Relaxed surfaces of Li4Ni3SnP4O16 (Pm)

Miller indices refer to the conventional cell with roughly a = 4.8 Å, b = 6.0 Å, c = 10.7 Å, beta = 90.9°. A slab's termination, or an adsorbate's site, needn't be the most stable one. Unless it was free, the lattice is the bulk crystal's, which may come from another functional.

A (001) slab with O added as an adsorbate (8 Li, 6 Ni, 33 O, 8 P and 2 Sn atoms, net moment 4 μB), relaxed in r2SCAN+U with the first 18 atoms held:
57
Lattice="4.7426 5.8361 0 -4.7426 5.8361 0 0 0 24.1141" pbc="T T F"
Sn -0.602 2.918 6.176
Sn -0.602 8.754 6.176
O -1.763 4.562 6.887
O 2.981 4.563 6.887
O -1.766 7.112 6.891
O 2.978 7.111 6.89
O -4.417 5.837 7.633
P -1.181 5.836 7.593
O 0.325 5.837 7.63
P 3.562 5.836 7.593
O 0.236 2.919 8.113
O 0.237 8.755 8.113
Li -3.2 4.47 8.516
Li 1.542 4.47 8.515
Li -3.195 7.207 8.513
Li 1.549 7.209 8.511
O -1.828 5.836 9.009
O 2.914 5.836 9.009
O -1.914 2.903 9.539
P -0.401 2.905 9.544
O -1.914 8.77 9.539
P -0.401 8.767 9.544
O 0.251 1.687 10.249
O 0.263 4.126 10.246
O 0.263 7.547 10.245
O 0.251 9.986 10.249
Ni -0.741 5.837 10.725
Ni 3.982 5.837 10.81
Ni 1.642 2.934 11.345
Ni 1.642 8.74 11.345
O -2.134 4.612 11.761
O -2.134 7.06 11.761
O 2.642 4.629 11.937
O 2.642 7.044 11.937
P -2.742 5.836 12.508
O 0.405 5.837 12.472
O -4.261 5.836 12.612
P 1.918 5.837 12.599
O 0.689 2.882 13.201
O 0.689 8.792 13.201
Li -0.821 4.152 13.393
Li -0.819 7.518 13.388
Li -0.672 1.473 13.738
Li -0.674 10.198 13.738
O -1.976 5.837 13.84
O 2.284 5.835 14.118
O -1.825 2.825 14.396
O -1.825 8.845 14.398
P 1.433 2.881 14.579
P 1.433 8.791 14.58
Ni 0.764 5.836 15.296
O 1.053 1.597 15.351
O 0.747 4.044 15.397
O 0.747 7.626 15.397
O 1.054 10.075 15.352
Ni -2.579 5.836 15.634
O -0.844 5.838 16.283

A (001) slab with O added as an adsorbate (8 Li, 6 Ni, 33 O, 8 P and 2 Sn atoms, net moment 2 μB), relaxed in r2SCAN+U with the first 18 atoms held:
57
Lattice="4.7426 5.8361 0 -4.7426 5.8361 0 0 0 24.1141" pbc="T T F"
Sn -0.602 2.918 6.176
Sn -0.602 8.754 6.176
O -1.763 4.562 6.887
O 2.981 4.563 6.887
O -1.766 7.112 6.891
O 2.978 7.111 6.89
O -4.417 5.837 7.633
P -1.181 5.836 7.593
O 0.325 5.837 7.63
P 3.562 5.836 7.593
O 0.236 2.919 8.113
O 0.237 8.755 8.113
Li -3.2 4.47 8.516
Li 1.542 4.47 8.515
Li -3.195 7.207 8.513
Li 1.549 7.209 8.511
O -1.828 5.836 9.009
O 2.914 5.836 9.009
O -1.915 2.904 9.539
P -0.402 2.907 9.543
O -1.915 8.767 9.539
P -0.403 8.765 9.543
O 0.252 1.689 10.248
O 0.261 4.129 10.244
O 0.261 7.544 10.243
O 0.252 9.984 10.248
Ni -0.743 5.837 10.728
Ni 3.99 5.836 10.815
Ni 1.636 2.932 11.341
Ni 1.636 8.741 11.34
O -2.133 4.612 11.767
O -2.133 7.061 11.768
O 2.639 4.625 11.934
O 2.639 7.048 11.935
P -2.749 5.836 12.509
O 0.412 5.836 12.492
O -4.265 5.836 12.598
P 1.927 5.836 12.595
O 0.654 2.907 13.179
O 0.653 8.766 13.178
Li -0.835 4.175 13.377
Li -0.834 7.495 13.381
Li -0.726 1.481 13.824
O -1.989 5.836 13.849
Li -0.725 10.19 13.821
O 2.327 5.836 14.112
O -1.876 2.907 14.426
O -1.876 8.765 14.427
P 1.373 2.848 14.565
P 1.372 8.823 14.564
O 0.893 1.56 15.281
Ni 0.837 5.835 15.303
O 0.893 10.11 15.281
O 0.75 4.04 15.398
O 0.749 7.63 15.396
Ni -2.68 5.835 15.606
O -0.725 5.836 16.324

A (001) slab with O2H added as an adsorbate (1 H, 8 Li, 6 Ni, 34 O, 8 P and 2 Sn atoms, net moment 5 μB), relaxed in r2SCAN+U with the first 18 atoms held:
59
Lattice="4.7426 5.8361 0 -4.7426 5.8361 0 0 0 24.1141" pbc="T T F"
Sn -0.602 2.918 6.176
Sn -0.602 8.754 6.176
O -1.763 4.562 6.887
O 2.981 4.563 6.887
O -1.766 7.112 6.891
O 2.978 7.111 6.89
O -4.417 5.837 7.633
P -1.181 5.836 7.593
O 0.325 5.837 7.63
P 3.562 5.836 7.593
O 0.236 2.919 8.113
O 0.237 8.755 8.113
Li -3.2 4.47 8.516
Li 1.542 4.47 8.515
Li -3.195 7.207 8.513
Li 1.549 7.209 8.511
O -1.828 5.836 9.009
O 2.914 5.836 9.009
O -1.915 2.913 9.538
P -0.402 2.913 9.542
O -1.916 8.761 9.541
P -0.404 8.761 9.542
O 0.255 1.692 10.241
O 0.26 4.136 10.24
O 0.257 7.539 10.243
O 0.254 9.982 10.241
Ni -0.738 5.831 10.755
Ni 3.991 5.839 10.798
Ni 1.625 2.926 11.334
Ni 1.633 8.751 11.323
O -2.112 4.607 11.823
O -2.118 7.053 11.823
O 2.625 4.623 11.903
O 2.63 7.063 11.897
P -2.762 5.826 12.54
O -4.274 5.831 12.57
P 1.956 5.847 12.596
O 0.436 5.854 12.555
O 0.571 2.913 13.113
O 0.552 8.785 13.115
Li -0.853 7.44 13.367
Li -0.846 4.237 13.532
Li -0.861 1.523 13.743
Li -0.889 10.162 13.706
O -2.085 5.822 13.943
O 2.494 5.848 14.057
O -1.998 8.674 14.446
P 1.234 2.854 14.523
O -2.04 2.951 14.468
P 1.207 8.846 14.52
O 0.629 1.604 15.224
O 0.625 10.089 15.247
O 0.671 4.055 15.321
O 0.595 7.634 15.326
Ni 1.128 5.833 15.477
Ni -3.148 5.854 15.524
H -0.7 7.469 15.984
O -1.335 6.838 16.552
O -0.542 5.805 16.828

A (001) slab with O2H added as an adsorbate (1 H, 8 Li, 6 Ni, 34 O, 8 P and 2 Sn atoms, net moment 3 μB), relaxed in r2SCAN+U with the first 18 atoms held:
59
Lattice="4.7426 5.8361 0 -4.7426 5.8361 0 0 0 24.1141" pbc="T T F"
Sn -0.602 2.918 6.176
Sn -0.602 8.754 6.176
O -1.763 4.562 6.887
O 2.981 4.563 6.887
O -1.766 7.112 6.891
O 2.978 7.111 6.89
O -4.417 5.837 7.633
P -1.181 5.836 7.593
O 0.325 5.837 7.63
P 3.562 5.836 7.593
O 0.236 2.919 8.113
O 0.237 8.755 8.113
Li -3.2 4.47 8.516
Li 1.542 4.47 8.515
Li -3.195 7.207 8.513
Li 1.549 7.209 8.511
O -1.828 5.836 9.009
O 2.914 5.836 9.009
O -1.916 2.919 9.541
P -0.404 2.918 9.542
O -1.915 8.755 9.539
P -0.403 8.755 9.542
O 0.258 1.698 10.24
O 0.255 4.142 10.238
O 0.254 7.533 10.244
O 0.259 9.975 10.243
Ni -0.751 5.833 10.77
Ni 4.005 5.838 10.779
Ni 1.627 2.924 11.328
Ni 1.625 8.753 11.336
O -2.117 4.612 11.866
O 2.631 4.62 11.853
O -2.121 7.055 11.859
O 2.632 7.063 11.855
P 1.969 5.841 12.549
O -4.288 5.83 12.573
P -2.773 5.833 12.578
O 0.45 5.847 12.554
O 0.562 2.966 13.096
O 0.552 8.725 13.144
Li -0.865 4.263 13.544
Li -0.897 7.436 13.465
Li -0.844 1.534 13.663
Li -0.864 10.138 13.694
O -2.132 5.839 13.999
O 2.551 5.839 13.996
O -2.01 2.958 14.436
O -2.027 8.701 14.443
P 1.209 2.874 14.512
P 1.239 8.812 14.534
O 0.56 1.617 15.154
O 0.629 10.048 15.247
O 0.649 4.081 15.331
Ni 1.221 5.809 15.374
O 0.706 7.597 15.392
Ni -3.249 5.86 15.584
H -0.487 7.413 16.486
O -2.278 6.953 16.85
O -0.984 6.643 16.918

A (001) slab with O2H added as an adsorbate (1 H, 8 Li, 6 Ni, 34 O, 8 P and 2 Sn atoms, net moment 5 μB), relaxed in r2SCAN+U with the first 18 atoms held:
59
Lattice="4.7426 5.8361 0 -4.7426 5.8361 0 0 0 24.1141" pbc="T T F"
Sn -0.602 2.918 6.176
Sn -0.602 8.754 6.176
O -1.763 4.562 6.887
O 2.981 4.563 6.887
O -1.766 7.112 6.891
O 2.978 7.111 6.89
O -4.417 5.837 7.633
P -1.181 5.836 7.593
O 0.325 5.837 7.63
P 3.562 5.836 7.593
O 0.236 2.919 8.113
O 0.237 8.755 8.113
Li -3.2 4.47 8.516
Li 1.542 4.47 8.515
Li -3.195 7.207 8.513
Li 1.549 7.209 8.511
O -1.828 5.836 9.009
O 2.914 5.836 9.009
O -1.914 2.914 9.542
P -0.401 2.914 9.543
O -1.915 8.758 9.54
P -0.402 8.758 9.542
O 0.256 1.693 10.243
O 0.259 4.136 10.242
O 0.258 7.536 10.241
O 0.256 9.98 10.24
Ni -0.742 5.836 10.761
Ni 3.993 5.835 10.792
Ni 1.633 2.922 11.331
Ni 1.632 8.751 11.327
O -2.118 4.621 11.836
O -2.111 7.063 11.841
O 2.63 4.611 11.89
O 2.625 7.05 11.886
O -4.282 5.844 12.569
P -2.768 5.841 12.551
O 0.434 5.832 12.552
P 1.957 5.831 12.585
O 0.596 2.913 13.129
O 0.555 8.764 13.103
Li -0.832 4.255 13.506
Li -0.866 7.44 13.466
Li -0.862 1.525 13.674
Li -0.884 10.145 13.714
O -2.115 5.844 13.966
O 2.49 5.827 14.045
O -1.99 2.977 14.382
P 1.239 2.862 14.545
O -1.996 8.682 14.505
P 1.259 8.818 14.489
O 0.638 1.581 15.224
O 0.667 10.088 15.198
O 0.641 4.041 15.348
O 0.695 7.645 15.326
Ni 1.046 5.83 15.405
Ni -3.198 5.836 15.552
H -0.857 7.268 16.528
O -0.798 6.319 16.762
O -2.094 5.907 17.031

A (001) slab with O2H added as an adsorbate (1 H, 8 Li, 6 Ni, 34 O, 8 P and 2 Sn atoms, net moment 5 μB), relaxed in r2SCAN+U with the first 18 atoms held:
59
Lattice="4.7426 5.8361 0 -4.7426 5.8361 0 0 0 24.1141" pbc="T T F"
Sn -0.602 2.918 6.176
Sn -0.602 8.754 6.176
O -1.763 4.562 6.887
O 2.981 4.563 6.887
O -1.766 7.112 6.891
O 2.978 7.111 6.89
O -4.417 5.837 7.633
P -1.181 5.836 7.593
O 0.325 5.837 7.63
P 3.562 5.836 7.593
O 0.236 2.919 8.113
O 0.237 8.755 8.113
Li -3.2 4.47 8.516
Li 1.542 4.47 8.515
Li -3.195 7.207 8.513
Li 1.549 7.209 8.511
O -1.828 5.836 9.009
O 2.914 5.836 9.009
O -1.917 2.916 9.539
P -0.404 2.917 9.542
O -1.917 8.756 9.539
P -0.405 8.756 9.542
O 0.256 1.696 10.242
O 0.256 4.138 10.242
O 0.256 7.534 10.242
O 0.255 9.977 10.242
Ni -0.744 5.837 10.767
Ni 3.998 5.837 10.78
Ni 1.622 2.922 11.335
Ni 1.623 8.751 11.334
O -2.12 4.614 11.84
O -2.12 7.059 11.843
O 2.629 4.616 11.861
O 2.628 7.058 11.861
O -4.285 5.836 12.575
P -2.77 5.836 12.551
O 0.447 5.837 12.554
P 1.966 5.837 12.558
O 0.557 2.926 13.133
O 0.555 8.749 13.135
Li -0.87 4.251 13.553
Li -0.876 7.423 13.556
Li -0.856 1.54 13.664
Li -0.864 10.13 13.656
O -2.123 5.834 13.968
O 2.541 5.837 14.006
O -2.01 2.939 14.44
O -2.012 8.736 14.443
P 1.233 2.891 14.536
P 1.235 8.779 14.534
O 0.651 1.632 15.256
O 0.647 4.087 15.345
O 0.653 7.587 15.349
O 0.655 10.041 15.261
Ni 1.169 5.835 15.372
Ni -3.241 5.835 15.534
O -1.856 5.944 16.725
O -2.292 6.037 18.035
H -1.474 5.863 18.527

A (001) slab with O2H added as an adsorbate (1 H, 8 Li, 6 Ni, 34 O, 8 P and 2 Sn atoms, net moment 5 μB), relaxed in r2SCAN+U with the first 18 atoms held:
59
Lattice="4.7426 5.8361 0 -4.7426 5.8361 0 0 0 24.1141" pbc="T T F"
Sn -0.602 2.918 6.176
Sn -0.602 8.754 6.176
O -1.763 4.562 6.887
O 2.981 4.563 6.887
O -1.766 7.112 6.891
O 2.978 7.111 6.89
O -4.417 5.837 7.633
P -1.181 5.836 7.593
O 0.325 5.837 7.63
P 3.562 5.836 7.593
O 0.236 2.919 8.113
O 0.237 8.755 8.113
Li -3.2 4.47 8.516
Li 1.542 4.47 8.515
Li -3.195 7.207 8.513
Li 1.549 7.209 8.511
O -1.828 5.836 9.009
O 2.914 5.836 9.009
O -1.915 2.916 9.543
P -0.402 2.918 9.543
O -1.916 8.754 9.537
P -0.403 8.755 9.541
O 0.259 1.698 10.244
O 0.256 4.14 10.242
O 0.255 7.532 10.239
O 0.257 9.977 10.238
Ni -0.751 5.837 10.769
Ni 4.003 5.837 10.781
Ni 1.634 2.921 11.326
Ni 1.624 8.754 11.331
O -2.125 4.625 11.851
O 2.636 4.606 11.861
O 2.626 7.05 11.866
O -2.113 7.069 11.865
P -2.773 5.845 12.574
O 0.448 5.833 12.553
P 1.967 5.825 12.556
O -4.289 5.85 12.573
O 0.604 2.964 13.14
O 0.518 8.758 13.087
Li -0.889 4.259 13.546
Li -0.836 7.374 13.509
Li -0.858 1.51 13.688
Li -0.823 10.166 13.67
O -2.133 5.844 13.989
O 2.547 5.803 14.005
O -2.041 2.925 14.39
P 1.203 8.78 14.49
P 1.144 2.876 14.586
O -2.06 8.677 14.629
O 0.532 1.622 15.232
O 0.616 10.016 15.222
O 0.615 7.553 15.257
O 0.592 4.103 15.367
Ni 1.22 5.828 15.398
Ni -3.243 5.826 15.589
H -1.702 8.161 15.943
O -1.536 7.768 16.921
O -2.076 6.569 16.975

A (001) slab with O2H added as an adsorbate (1 H, 8 Li, 6 Ni, 34 O, 8 P and 2 Sn atoms, net moment 3 μB), relaxed in r2SCAN+U with the first 18 atoms held:
59
Lattice="4.7426 5.8361 0 -4.7426 5.8361 0 0 0 24.1141" pbc="T T F"
Sn -0.602 2.918 6.176
Sn -0.602 8.754 6.176
O -1.763 4.562 6.887
O 2.981 4.563 6.887
O -1.766 7.112 6.891
O 2.978 7.111 6.89
O -4.417 5.837 7.633
P -1.181 5.836 7.593
O 0.325 5.837 7.63
P 3.562 5.836 7.593
O 0.236 2.919 8.113
O 0.237 8.755 8.113
Li -3.2 4.47 8.516
Li 1.542 4.47 8.515
Li -3.195 7.207 8.513
Li 1.549 7.209 8.511
O -1.828 5.836 9.009
O 2.914 5.836 9.009
O -1.913 2.908 9.539
P -0.4 2.91 9.544
O -1.915 8.763 9.542
P -0.402 8.763 9.543
O 0.256 1.691 10.246
O 0.262 4.133 10.241
O 0.26 7.541 10.241
O 0.254 9.984 10.243
Ni -0.744 5.835 10.741
Ni 3.993 5.839 10.81
Ni 1.637 2.929 11.338
Ni 1.639 8.745 11.325
O -2.123 4.613 11.795
O -2.122 7.059 11.812
O 2.638 4.624 11.927
O 2.636 7.052 11.923
P -2.752 5.83 12.538
O 0.417 5.844 12.51
O -4.268 5.837 12.591
P 1.934 5.841 12.594
O 0.628 2.94 13.146
O 0.599 8.769 13.117
Li -0.855 4.2 13.429
Li -0.836 7.449 13.374
Li -0.813 10.171 13.737
Li -0.794 1.496 13.812
O -2.034 5.815 13.911
O 2.377 5.836 14.094
O -1.963 2.93 14.425
O -1.921 8.705 14.447
P 1.315 2.852 14.541
P 1.284 8.83 14.514
O 0.751 1.587 15.23
O 0.735 10.086 15.235
O 0.664 7.629 15.331
O 0.742 4.036 15.388
Ni 0.937 5.824 15.386
Ni -2.951 5.832 15.59
H -0.949 7.534 16.173
O -1.409 6.739 16.555
O -0.383 5.799 16.743

A (001) slab (8 Li, 6 Ni, 32 O, 8 P and 2 Sn atoms, net moment 4 μB), relaxed in r2SCAN+U with the first 18 atoms held:
56
Lattice="4.7426 5.8361 0 -4.7426 5.8361 0 0 0 24.1141" pbc="T T F"
Sn -0.602 2.918 6.176
Sn -0.602 8.754 6.176
O -1.763 4.562 6.887
O 2.981 4.563 6.887
O -1.766 7.112 6.891
O 2.978 7.111 6.89
O -4.417 5.837 7.633
P -1.181 5.836 7.593
O 0.325 5.837 7.63
P 3.562 5.836 7.593
O 0.236 2.919 8.113
O 0.237 8.755 8.113
Li -3.2 4.47 8.516
Li 1.542 4.47 8.515
Li -3.195 7.207 8.513
Li 1.549 7.209 8.511
O -1.828 5.836 9.009
O 2.914 5.836 9.009
O -1.917 2.918 9.54
P -0.405 2.919 9.542
O -1.917 8.754 9.54
P -0.405 8.754 9.542
O 0.256 1.697 10.241
O 0.256 4.14 10.241
O 0.256 7.533 10.241
O 0.256 9.976 10.241
Ni -0.742 5.837 10.773
Ni 4 5.836 10.772
Ni 1.619 2.918 11.337
Ni 1.618 8.754 11.337
O -2.115 4.613 11.852
O 2.627 4.613 11.852
O -2.115 7.06 11.853
O 2.627 7.059 11.852
O -4.288 5.836 12.564
P -2.771 5.836 12.552
O 0.454 5.836 12.563
P 1.971 5.836 12.551
O 0.539 2.919 13.128
O 0.538 8.755 13.127
Li -0.878 1.571 13.617
Li -0.877 4.265 13.614
Li -0.878 7.406 13.618
Li -0.879 10.101 13.616
O -2.159 5.836 13.988
O 2.583 5.836 13.987
O -2.041 2.916 14.448
P 1.203 2.919 14.538
O -2.04 8.756 14.451
P 1.203 8.754 14.536
O 0.612 1.697 15.305
O 0.61 4.14 15.305
O 0.61 7.532 15.303
O 0.612 9.976 15.304
Ni -3.441 5.836 15.405
Ni 1.3 5.836 15.405
